Relaxed structures from a DFT study of As substituting for Si at the Σ3 (112)[1-10] symmetric tilt grain boundary in fluorite CoSi2

They can include metastable forms and reference structures, such as a clean host or a free molecule. Learned potentials proposed many of the starting structures, and made any amorphous part.

A periodic cell (AsCo66Si131), relaxed in r2SCAN with the first 27 atoms held:
198
Lattice="11.276 0 0 0 9.2068 0 0 0 24.1439" pbc="T T T"
Si 0.94 2.665 0.966
Si 4.698 2.665 0.966
Si 8.457 2.665 0.966
Co 0.94 4.941 1.145
Co 4.698 4.941 1.145
Co 8.457 4.941 1.145
Si 0.94 7.253 1.174
Si 4.698 7.253 1.174
Si 8.457 7.253 1.174
Si 0.94 2.049 22.768
Si 4.698 2.049 22.768
Si 8.457 2.049 22.768
Si 0.94 6.707 22.861
Si 4.698 6.707 22.861
Si 8.457 6.707 22.861
Co 0.94 4.336 22.952
Co 4.698 4.336 22.952
Co 8.457 4.336 22.952
Si 2.819 5.311 23.992
Si 6.578 5.311 23.992
Si 10.336 5.311 23.992
Co 2.819 7.699 24.004
Co 6.578 7.699 24.004
Co 10.336 7.699 24.004
Si 2.819 0.884 24.141
Si 6.578 0.884 24.141
Si 10.336 0.884 24.141
Co 2.819 1.851 1.999
Co 6.577 1.851 1.999
Co 10.336 1.851 1.999
Si 2.818 8.722 2.092
Si 6.577 8.722 2.092
Si 10.335 8.722 2.092
Si 2.819 4.176 2.206
Si 6.578 4.176 2.207
Si 10.337 4.176 2.207
Si 0.938 1.13 3.188
Si 4.697 1.13 3.188
Si 8.456 1.13 3.188
Co 0.938 8.052 3.245
Co 4.697 8.052 3.245
Co 8.455 8.052 3.246
Si 0.939 5.716 3.266
Si 4.697 5.716 3.266
Si 8.456 5.716 3.267
Si 2.818 2.624 4.248
Si 6.577 2.624 4.248
Si 10.335 2.624 4.248
Co 2.818 4.938 4.344
Co 6.577 4.939 4.345
Co 10.336 4.939 4.345
Si 2.817 7.249 4.344
Si 6.576 7.25 4.345
Si 10.334 7.25 4.345
Co 0.939 1.879 5.347
Co 4.698 1.88 5.347
Co 8.457 1.88 5.348
Si 0.939 4.181 5.418
Si 4.698 4.181 5.418
Si 8.457 4.182 5.419
Si 0.938 8.78 5.415
Si 4.698 8.781 5.415
Si 8.456 8.781 5.415
Si 2.818 1.109 6.434
Si 6.577 1.111 6.437
Si 10.335 1.111 6.437
Si 2.817 5.714 6.506
Si 6.575 5.714 6.507
Si 10.335 5.714 6.507
Co 2.818 8.014 6.513
Co 6.576 8.015 6.515
Co 10.335 8.014 6.515
Si 0.936 2.651 7.523
Si 4.694 2.651 7.523
Si 8.453 2.653 7.524
Co 0.939 4.957 7.601
Co 4.695 4.957 7.6
Co 8.455 4.958 7.6
Si 0.938 7.25 7.602
Si 4.696 7.25 7.602
Si 8.455 7.251 7.604
Co 2.816 1.875 8.603
Co 6.574 1.879 8.607
Co 10.333 1.879 8.607
Si 2.815 8.774 8.649
Si 2.817 4.171 8.663
Si 6.575 4.172 8.662
Si 10.335 4.172 8.662
Si 6.573 8.776 8.651
Si 10.332 8.776 8.651
Si 0.936 1.105 9.636
Si 4.695 1.105 9.637
Si 8.454 1.107 9.635
Si 0.937 5.633 9.762
Si 4.692 5.633 9.762
Si 8.453 5.635 9.76
Co 0.935 8.03 9.831
Co 4.692 8.03 9.83
Co 8.452 8.034 9.835
Si 2.814 7.156 10.696
Si 6.572 7.157 10.69
Si 10.333 7.157 10.691
Si 2.816 2.501 10.763
Si 6.575 2.502 10.779
Si 10.332 2.502 10.779
Co 2.814 4.865 10.884
Co 6.572 4.87 10.874
Co 10.332 4.87 10.874
Co 0.928 1.516 11.921
Co 4.705 1.516 11.922
Co 8.454 1.505 11.921
Si 0.94 3.894 11.92
Si 4.69 3.894 11.919
Si 8.453 3.891 11.912
Si 0.934 8.336 12.056
Si 4.695 8.337 12.056
Si 8.453 8.325 12.062
Si 2.813 6.55 13.038
Si 6.576 6.551 13.031
Si 10.327 6.551 13.031
Si 2.815 1.903 13.184
Si 6.583 1.959 13.239
Si 10.324 1.958 13.239
Co 2.816 4.275 13.236
Co 6.582 4.271 13.211
Co 10.325 4.27 13.211
Co 0.933 7.377 14.065
Co 4.694 7.377 14.065
Co 8.452 7.358 14.069
Si 0.928 0.496 14.157
Si 4.702 0.496 14.157
Si 8.453 0.485 14.155
Si 8.453 5.033 14.279
Si 0.888 5.078 14.257
Si 4.742 5.079 14.257
Co 2.815 1.16 15.311
Co 6.582 1.155 15.314
Co 10.325 1.155 15.314
As 2.816 3.487 15.343
Si 6.578 3.493 15.333
Si 10.328 3.493 15.333
Si 2.815 8.09 15.262
Si 6.578 8.078 15.264
Si 10.328 8.078 15.264
Si 0.938 6.591 16.321
Si 4.693 6.591 16.322
Si 8.454 6.58 16.323
Si 0.891 1.924 16.442
Si 4.74 1.924 16.442
Si 8.453 1.957 16.423
Co 0.935 4.271 16.414
Co 4.696 4.271 16.415
Co 8.453 4.266 16.416
Co 2.816 7.338 17.425
Co 6.573 7.323 17.423
Co 10.335 7.323 17.423
Si 2.817 0.432 17.487
Si 6.583 0.418 17.491
Si 10.327 0.418 17.491
Si 6.572 5.021 17.492
Si 10.335 5.021 17.492
Si 2.816 5.061 17.541
Si 0.934 8.096 18.518
Si 4.698 8.096 18.518
Si 8.454 8.09 18.516
Co 0.935 1.19 18.597
Co 4.698 1.19 18.597
Co 8.454 1.188 18.593
Si 0.938 3.494 18.58
Si 4.697 3.494 18.581
Si 8.456 3.491 18.58
Si 6.578 6.55 19.601
Si 10.336 6.55 19.601
Si 2.819 6.561 19.611
Si 2.816 1.954 19.685
Si 6.577 1.954 19.684
Si 10.331 1.954 19.684
Co 2.817 4.246 19.68
Co 6.575 4.244 19.673
Co 10.336 4.244 19.673
Si 0.94 0.426 20.733
Si 4.7 0.426 20.733
Si 8.458 0.425 20.73
Si 0.937 5.034 20.741
Si 4.698 5.034 20.741
Si 8.456 5.031 20.737
Co 0.939 7.326 20.688
Co 4.701 7.326 20.688
Co 8.458 7.324 20.686
Si 2.82 8.101 21.72
Si 6.58 8.099 21.718
Si 10.337 8.099 21.718
Si 2.82 3.57 21.839
Si 6.578 3.57 21.835
Si 10.336 3.57 21.835
Co 2.819 1.173 21.912
Co 6.579 1.172 21.912
Co 10.336 1.172 21.912

A periodic cell (AsCo66Si131), relaxed in r2SCAN with the first 27 atoms held:
198
Lattice="11.276 0 0 0 9.2068 0 0 0 24.1439" pbc="T T T"
Si 0.94 2.665 0.966
Si 4.698 2.665 0.966
Si 8.457 2.665 0.966
Co 0.94 4.941 1.145
Co 4.698 4.941 1.145
Co 8.457 4.941 1.145
Si 0.94 7.253 1.174
Si 4.698 7.253 1.174
Si 8.457 7.253 1.174
Si 0.94 2.049 22.768
Si 4.698 2.049 22.768
Si 8.457 2.049 22.768
Si 0.94 6.707 22.861
Si 4.698 6.707 22.861
Si 8.457 6.707 22.861
Co 0.94 4.336 22.952
Co 4.698 4.336 22.952
Co 8.457 4.336 22.952
Si 2.819 5.311 23.992
Si 6.578 5.311 23.992
Si 10.336 5.311 23.992
Co 2.819 7.699 24.004
Co 6.578 7.699 24.004
Co 10.336 7.699 24.004
Si 2.819 0.884 24.141
Si 6.578 0.884 24.141
Si 10.336 0.884 24.141
Co 2.819 1.85 1.997
Co 6.578 1.852 1.999
Co 10.336 1.851 1.999
Si 2.818 8.723 2.091
Si 6.577 8.722 2.093
Si 10.335 8.722 2.092
Si 2.819 4.174 2.203
Si 6.578 4.177 2.208
Si 10.336 4.177 2.208
Si 0.938 1.13 3.185
Si 4.698 1.13 3.185
Si 8.456 1.13 3.189
Co 0.937 8.052 3.246
Co 4.698 8.052 3.246
Co 8.456 8.051 3.247
Si 0.937 5.716 3.265
Si 4.699 5.716 3.265
Si 8.456 5.714 3.268
Si 2.818 2.623 4.245
Si 6.579 2.624 4.248
Si 10.333 2.624 4.248
Co 2.818 4.939 4.339
Co 6.575 4.938 4.349
Co 10.338 4.938 4.349
Si 6.577 7.249 4.348
Si 10.334 7.249 4.348
Si 2.817 7.258 4.341
Co 0.938 1.879 5.344
Co 4.699 1.879 5.344
Co 8.457 1.879 5.35
Si 0.941 4.183 5.42
Si 4.698 4.182 5.42
Si 8.457 4.182 5.423
Si 0.936 8.782 5.415
Si 4.7 8.782 5.415
Si 8.456 8.777 5.417
Si 2.819 1.12 6.443
Si 6.583 1.107 6.44
Si 10.33 1.107 6.44
Si 6.574 5.712 6.512
Si 10.335 5.712 6.512
Si 2.817 5.752 6.46
Co 2.818 8.029 6.521
Co 6.575 8.013 6.52
Co 10.336 8.013 6.521
Si 0.894 2.62 7.505
Si 4.737 2.619 7.504
Si 8.453 2.651 7.528
Co 0.936 4.963 7.606
Co 4.699 4.963 7.605
Co 8.455 4.956 7.607
Si 8.455 7.25 7.61
Si 0.938 7.259 7.609
Si 4.697 7.259 7.609
Co 2.816 1.887 8.623
Co 6.58 1.877 8.62
Co 10.328 1.877 8.619
As 2.818 4.179 8.666
Si 6.579 4.173 8.674
Si 10.331 4.173 8.674
Si 2.815 8.787 8.661
Si 6.576 8.776 8.658
Si 10.329 8.776 8.658
Si 0.932 1.112 9.658
Si 4.7 1.111 9.659
Si 8.454 1.106 9.655
Si 8.453 5.637 9.767
Si 0.894 5.672 9.788
Si 4.736 5.672 9.788
Co 0.933 8.039 9.842
Co 4.695 8.037 9.841
Co 8.452 8.033 9.84
Si 2.814 7.16 10.704
Si 6.581 7.169 10.713
Si 10.323 7.169 10.713
Si 2.815 2.451 10.848
Si 6.58 2.499 10.794
Si 10.327 2.499 10.793
Co 2.814 4.863 10.878
Co 6.581 4.872 10.889
Co 10.324 4.872 10.889
Co 0.924 1.508 11.948
Co 4.707 1.509 11.949
Co 8.454 1.511 11.942
Si 0.928 3.895 11.924
Si 4.703 3.896 11.923
Si 8.453 3.892 11.937
Si 0.928 8.33 12.073
Si 4.702 8.331 12.073
Si 8.453 8.335 12.073
Si 2.814 6.542 13.045
Si 6.574 6.548 13.049
Si 10.33 6.547 13.049
Co 2.816 4.262 13.211
Co 6.574 4.275 13.231
Co 10.334 4.275 13.231
Si 2.814 1.946 13.267
Si 6.58 1.962 13.258
Si 10.327 1.962 13.258
Co 0.937 7.356 14.077
Co 4.692 7.357 14.076
Co 8.452 7.361 14.078
Si 0.932 0.484 14.174
Si 4.698 0.485 14.174
Si 8.453 0.488 14.173
Si 0.941 5.031 14.285
Si 4.691 5.031 14.285
Si 8.454 5.035 14.29
Co 2.815 1.152 15.329
Co 6.575 1.157 15.328
Co 10.332 1.157 15.327
Si 2.816 3.491 15.341
Si 6.574 3.493 15.349
Si 10.334 3.493 15.349
Si 2.815 8.076 15.27
Si 6.573 8.079 15.27
Si 10.333 8.079 15.27
Si 0.937 6.582 16.328
Si 4.694 6.582 16.328
Si 8.454 6.584 16.329
Si 0.936 1.957 16.427
Si 4.694 1.957 16.427
Si 8.454 1.959 16.428
Co 0.939 4.268 16.422
Co 4.692 4.268 16.422
Co 8.454 4.269 16.426
Co 2.816 7.325 17.43
Co 6.574 7.326 17.429
Co 10.334 7.326 17.429
Si 2.817 0.423 17.496
Si 6.576 0.424 17.495
Si 10.334 0.424 17.495
Si 2.816 5.024 17.5
Si 6.573 5.025 17.498
Si 10.335 5.025 17.498
Si 0.937 8.094 18.519
Si 4.696 8.094 18.519
Si 8.454 8.094 18.518
Co 0.937 1.189 18.595
Co 4.696 1.189 18.595
Co 8.454 1.19 18.596
Si 0.939 3.49 18.584
Si 4.697 3.49 18.584
Si 8.455 3.49 18.586
Si 2.819 6.551 19.605
Si 6.577 6.551 19.604
Si 10.336 6.551 19.604
Si 2.816 1.954 19.684
Si 6.575 1.954 19.684
Si 10.334 1.954 19.684
Co 2.817 4.245 19.677
Co 6.576 4.245 19.677
Co 10.335 4.245 19.677
Si 0.94 0.426 20.731
Si 4.699 0.426 20.731
Si 8.458 0.426 20.731
Si 0.938 5.033 20.74
Si 4.697 5.032 20.74
Si 8.456 5.032 20.74
Co 0.94 7.325 20.688
Co 4.699 7.325 20.688
Co 8.458 7.325 20.688
Si 2.821 8.099 21.718
Si 6.579 8.099 21.718
Si 10.338 8.099 21.718
Si 2.819 3.57 21.837
Si 6.578 3.57 21.837
Si 10.337 3.57 21.837
Co 2.819 1.172 21.911
Co 6.578 1.172 21.911
Co 10.337 1.172 21.911

A slab (AsCo66Si131), relaxed in r2SCAN with the first 27 atoms held:
198
Lattice="11.276 0 0 0 9.2068 0 0 0 36.63" pbc="T T F"
Si 0.942 2.056 15.955
Si 4.701 2.056 15.955
Si 8.459 2.056 15.955
Co 0.942 4.343 16.138
Co 4.701 4.343 16.138
Co 8.459 4.343 16.138
Si 0.942 6.712 16.061
Si 4.701 6.712 16.061
Si 8.459 6.712 16.061
Si 2.821 5.323 17.182
Si 6.58 5.323 17.182
Si 10.339 5.323 17.182
Co 2.821 7.716 17.198
Co 6.58 7.716 17.198
Co 10.339 7.716 17.198
Si 2.821 0.9 17.333
Si 6.58 0.9 17.333
Si 10.339 0.9 17.333
Si 0.942 2.677 18.299
Si 4.701 2.677 18.299
Si 8.459 2.677 18.299
Co 0.942 4.953 18.475
Co 4.701 4.953 18.475
Co 8.459 4.953 18.475
Si 0.942 7.269 18.515
Si 4.701 7.269 18.515
Si 8.459 7.269 18.515
Co 2.831 4.141 6.496
Co 6.59 4.141 6.496
Co 10.348 4.141 6.496
Si 2.828 6.377 6.549
Si 6.587 6.377 6.549
Si 10.345 6.377 6.549
Si 0.951 4.949 7.436
Si 4.709 4.949 7.436
Si 8.468 4.949 7.436
Co 0.949 7.262 7.412
Co 4.707 7.262 7.412
Co 8.466 7.262 7.412
Si 0.946 0.348 7.507
Si 4.704 0.348 7.507
Si 8.463 0.348 7.507
Co 2.826 1.195 8.455
Co 6.585 1.195 8.455
Co 10.343 1.195 8.455
Si 2.828 8.095 8.473
Si 6.587 8.095 8.473
Si 10.345 8.095 8.473
Si 2.823 3.446 8.587
Si 6.582 3.446 8.587
Si 10.34 3.446 8.587
Si 0.947 1.937 9.59
Si 4.705 1.937 9.59
Si 8.464 1.936 9.59
Co 0.946 4.244 9.636
Co 4.704 4.244 9.636
Co 8.463 4.244 9.636
Si 0.945 6.536 9.575
Si 4.704 6.536 9.575
Si 8.462 6.536 9.575
Si 2.824 0.434 10.634
Si 6.583 0.433 10.634
Si 10.341 0.433 10.634
Co 2.825 7.327 10.638
Co 6.584 7.327 10.638
Co 10.342 7.327 10.638
Si 2.826 5.024 10.681
Si 6.584 5.024 10.681
Si 10.343 5.024 10.681
Si 0.946 8.099 11.716
Si 4.704 8.1 11.716
Si 8.463 8.099 11.716
Co 0.945 1.18 11.765
Co 4.704 1.18 11.765
Co 8.462 1.18 11.765
Si 0.942 3.475 11.793
Si 4.7 3.475 11.793
Si 8.459 3.475 11.793
Si 2.821 6.552 12.812
Si 6.579 6.552 12.812
Si 10.338 6.552 12.812
Si 2.824 1.944 12.858
Si 6.582 1.944 12.858
Si 10.341 1.944 12.858
Co 2.822 4.246 12.864
Co 6.581 4.245 12.864
Co 10.339 4.245 12.864
Si 0.942 0.434 13.914
Si 4.7 0.433 13.914
Si 8.459 0.433 13.914
Si 0.943 5.035 13.927
Si 4.702 5.035 13.927
Si 8.46 5.035 13.927
Co 0.942 7.329 13.887
Co 4.701 7.329 13.887
Co 8.459 7.329 13.887
Si 2.822 8.108 14.909
Si 6.581 8.108 14.909
Si 10.339 8.108 14.909
Si 2.821 3.575 15.026
Si 6.58 3.575 15.026
Si 10.338 3.575 15.026
Co 2.822 1.182 15.096
Co 6.58 1.181 15.096
Co 10.339 1.181 15.096
Co 2.821 1.868 19.337
Co 6.579 1.867 19.336
Co 10.339 1.868 19.336
Si 2.821 8.739 19.43
Si 6.579 8.739 19.431
Si 10.338 8.739 19.431
Si 2.821 4.191 19.54
Si 6.579 4.19 19.54
Si 10.338 4.19 19.54
Si 0.942 1.145 20.53
Si 4.7 1.145 20.53
Si 8.459 1.143 20.526
Si 0.942 5.732 20.595
Si 4.699 5.732 20.595
Si 8.459 5.731 20.593
Co 0.942 8.068 20.587
Co 4.699 8.068 20.586
Co 8.458 8.066 20.587
Si 2.821 2.642 21.594
Si 6.578 2.64 21.593
Si 10.34 2.64 21.593
Co 2.82 4.959 21.676
Co 6.577 4.958 21.673
Co 10.338 4.959 21.673
Si 2.82 7.266 21.684
Si 6.578 7.264 21.68
Si 10.338 7.265 21.68
Co 0.944 1.894 22.692
Co 4.697 1.894 22.692
Co 8.459 1.891 22.684
Si 0.94 4.188 22.743
Si 4.698 4.187 22.744
Si 8.457 4.184 22.736
Si 0.945 8.802 22.758
Si 4.697 8.802 22.758
Si 8.459 8.8 22.758
Si 2.819 1.137 23.806
Si 6.577 1.135 23.796
Si 10.337 1.135 23.796
Si 2.823 5.728 23.843
Si 6.578 5.725 23.839
Si 10.343 5.726 23.84
Co 6.574 8.036 23.845
Co 10.342 8.036 23.847
Co 2.82 8.036 23.854
Si 0.944 2.649 24.883
Si 4.699 2.649 24.883
Si 8.46 2.647 24.875
Co 0.946 4.946 24.91
Co 4.7 4.945 24.91
Co 8.46 4.941 24.897
Si 0.939 7.25 24.924
Si 4.7 7.249 24.923
Si 8.457 7.243 24.901
Co 2.821 1.873 26.001
Co 6.581 1.878 25.978
Co 10.338 1.878 25.978
Si 2.822 4.186 26.008
Si 6.585 4.187 25.999
Si 10.335 4.187 25.999
Si 2.82 8.781 26.015
Si 6.573 8.783 26.009
Si 10.344 8.783 26.011
Si 8.461 5.705 27.042
Si 0.935 1.13 27.054
Si 4.706 1.131 27.053
Si 8.459 1.128 27.053
Si 0.937 5.7 27.057
Si 4.71 5.7 27.057
Co 0.938 8.004 27.128
Co 4.699 8.004 27.127
Co 8.456 8.008 27.077
Si 2.824 2.68 28.15
Si 6.583 2.668 28.137
Si 10.341 2.668 28.137
Si 2.818 7.201 28.145
Co 2.824 4.978 28.186
Co 6.594 4.975 28.175
Co 10.329 4.975 28.175
Si 6.595 7.212 28.176
Si 10.317 7.212 28.175
Si 0.93 4.15 29.123
Si 4.717 4.149 29.123
Si 8.461 4.12 29.14
Si 8.465 8.831 29.136
Co 8.463 1.845 29.25
Co 0.959 1.891 29.22
Co 4.691 1.89 29.221
Si 0.923 8.866 29.157
Si 4.733 8.865 29.155
Si 6.565 1.094 30.123
Si 10.363 1.09 30.122
As 2.825 0.953 30.341

A slab (AsCo66Si131), relaxed in r2SCAN with the first 27 atoms held:
198
Lattice="11.276 0 0 0 9.2068 0 0 0 36.63" pbc="T T F"
Si 0.942 2.056 15.955
Si 4.701 2.056 15.955
Si 8.459 2.056 15.955
Co 0.942 4.343 16.138
Co 4.701 4.343 16.138
Co 8.459 4.343 16.138
Si 0.942 6.712 16.061
Si 4.701 6.712 16.061
Si 8.459 6.712 16.061
Si 2.821 5.323 17.182
Si 6.58 5.323 17.182
Si 10.339 5.323 17.182
Co 2.821 7.716 17.198
Co 6.58 7.716 17.198
Co 10.339 7.716 17.198
Si 2.821 0.9 17.333
Si 6.58 0.9 17.333
Si 10.339 0.9 17.333
Si 0.942 2.677 18.299
Si 4.701 2.677 18.299
Si 8.459 2.677 18.299
Co 0.942 4.953 18.475
Co 4.701 4.953 18.475
Co 8.459 4.953 18.475
Si 0.942 7.269 18.515
Si 4.701 7.269 18.515
Si 8.459 7.269 18.515
Co 2.831 4.141 6.496
Co 6.59 4.141 6.496
Co 10.348 4.14 6.496
Si 2.828 6.376 6.549
Si 6.587 6.376 6.548
Si 10.345 6.376 6.549
Si 0.951 4.948 7.436
Si 4.709 4.948 7.436
Si 8.468 4.948 7.436
Co 0.949 7.261 7.412
Co 4.707 7.261 7.412
Co 8.466 7.261 7.412
Si 0.946 0.347 7.507
Si 4.704 0.347 7.507
Si 8.463 0.347 7.507
Co 2.826 1.195 8.455
Co 6.584 1.195 8.455
Co 10.343 1.195 8.455
Si 2.828 8.094 8.473
Si 6.587 8.094 8.473
Si 10.345 8.094 8.473
Si 2.823 3.445 8.587
Si 6.582 3.445 8.587
Si 10.34 3.445 8.587
Si 0.947 1.936 9.59
Si 4.705 1.936 9.59
Si 8.464 1.936 9.59
Co 0.945 4.243 9.636
Co 4.704 4.243 9.636
Co 8.463 4.243 9.636
Si 0.945 6.535 9.575
Si 4.704 6.535 9.575
Si 8.462 6.535 9.575
Si 2.824 0.433 10.634
Si 6.583 0.433 10.634
Si 10.341 0.433 10.634
Co 2.825 7.326 10.638
Co 6.583 7.326 10.638
Co 10.342 7.326 10.638
Si 2.826 5.024 10.681
Si 6.584 5.024 10.681
Si 10.343 5.024 10.681
Si 0.946 8.099 11.716
Si 4.704 8.099 11.716
Si 8.463 8.099 11.716
Co 0.945 1.18 11.766
Co 4.704 1.18 11.765
Co 8.462 1.18 11.765
Si 0.942 3.475 11.793
Si 4.7 3.475 11.793
Si 8.459 3.475 11.793
Si 2.821 6.552 12.812
Si 6.579 6.552 12.812
Si 10.338 6.552 12.812
Si 2.824 1.944 12.858
Si 6.582 1.944 12.858
Si 10.341 1.944 12.858
Co 2.822 4.245 12.864
Co 6.58 4.245 12.864
Co 10.339 4.245 12.864
Si 0.942 0.433 13.914
Si 4.7 0.433 13.914
Si 8.459 0.433 13.914
Si 0.943 5.035 13.927
Si 4.702 5.035 13.927
Si 8.46 5.035 13.927
Co 0.942 7.328 13.887
Co 4.7 7.328 13.887
Co 8.459 7.329 13.887
Si 2.822 8.108 14.909
Si 6.581 8.107 14.909
Si 10.339 8.107 14.909
Si 2.821 3.575 15.026
Si 6.58 3.574 15.026
Si 10.338 3.575 15.026
Co 2.822 1.181 15.096
Co 6.58 1.181 15.096
Co 10.339 1.181 15.097
Co 2.822 1.87 19.336
Co 6.58 1.868 19.336
Co 10.338 1.87 19.336
Si 2.821 8.741 19.429
Si 6.58 8.74 19.43
Si 10.339 8.741 19.429
Si 2.821 4.193 19.542
Si 6.58 4.192 19.541
Si 10.338 4.193 19.543
Si 0.942 1.149 20.529
Si 4.7 1.146 20.528
Si 8.46 1.146 20.527
Si 0.942 5.735 20.597
Si 4.699 5.733 20.593
Si 8.46 5.733 20.593
Co 0.942 8.071 20.587
Co 4.699 8.069 20.586
Co 8.46 8.069 20.586
Si 2.821 2.644 21.591
Si 6.581 2.644 21.591
Si 10.34 2.645 21.591
Co 2.819 4.962 21.679
Co 6.579 4.961 21.674
Co 10.34 4.963 21.679
Si 2.819 7.268 21.683
Si 6.58 7.265 21.674
Si 10.34 7.269 21.683
Co 0.942 1.903 22.687
Co 4.7 1.898 22.687
Co 8.461 1.899 22.686
Si 4.7 4.191 22.742
Si 8.457 4.192 22.742
Si 0.941 4.197 22.752
Si 0.943 8.809 22.761
Si 4.696 8.807 22.755
Si 8.465 8.807 22.755
Si 2.817 1.138 23.796
Si 6.579 1.139 23.793
Si 10.34 1.139 23.796
Si 2.821 5.736 23.845
Si 6.582 5.731 23.838
Si 10.344 5.737 23.846
Co 2.816 8.042 23.849
Co 6.58 8.041 23.834
Co 10.344 8.043 23.849
Si 0.944 2.659 24.885
Si 4.702 2.653 24.875
Si 8.462 2.653 24.875
Co 4.702 4.947 24.909
Co 8.463 4.947 24.909
Co 0.944 4.963 24.924
Si 4.701 7.249 24.899
Si 8.458 7.249 24.898
Si 0.941 7.272 24.956
Co 2.821 1.882 25.977
Co 6.582 1.89 25.973
Co 10.343 1.883 25.977
Si 2.822 4.19 26.003
Si 6.582 4.197 26.003
Si 10.341 4.191 26.003
Si 2.808 8.786 26.019
Si 6.581 8.795 25.996
Si 10.354 8.787 26.019
Si 4.704 1.132 27.043
Si 8.458 1.132 27.044
Si 0.943 1.129 27.064
Si 0.946 5.715 27.078
Si 4.704 5.711 27.059
Si 8.465 5.712 27.058
Co 4.71 8.015 27.074
Co 8.448 8.016 27.072
Co 0.941 8.036 27.162
Si 2.821 2.66 28.135
Si 6.584 2.678 28.131
Si 10.348 2.66 28.135
Si 2.839 7.203 28.137
Si 10.317 7.205 28.141
Co 2.827 4.962 28.174
Co 6.585 4.986 28.18
Co 10.342 4.963 28.175
Si 6.58 7.231 28.193
Si 0.946 4.085 29.123
Si 4.706 4.124 29.13
Si 8.462 4.124 29.13
Si 4.698 8.833 29.136
Si 8.477 8.832 29.136
Co 0.948 1.818 29.239
Co 4.714 1.857 29.234
Co 8.457 1.857 29.235
As 0.948 8.587 29.555
Si 2.838 1.147 30.142
Si 6.586 1.098 30.124
Si 10.334 1.149 30.142
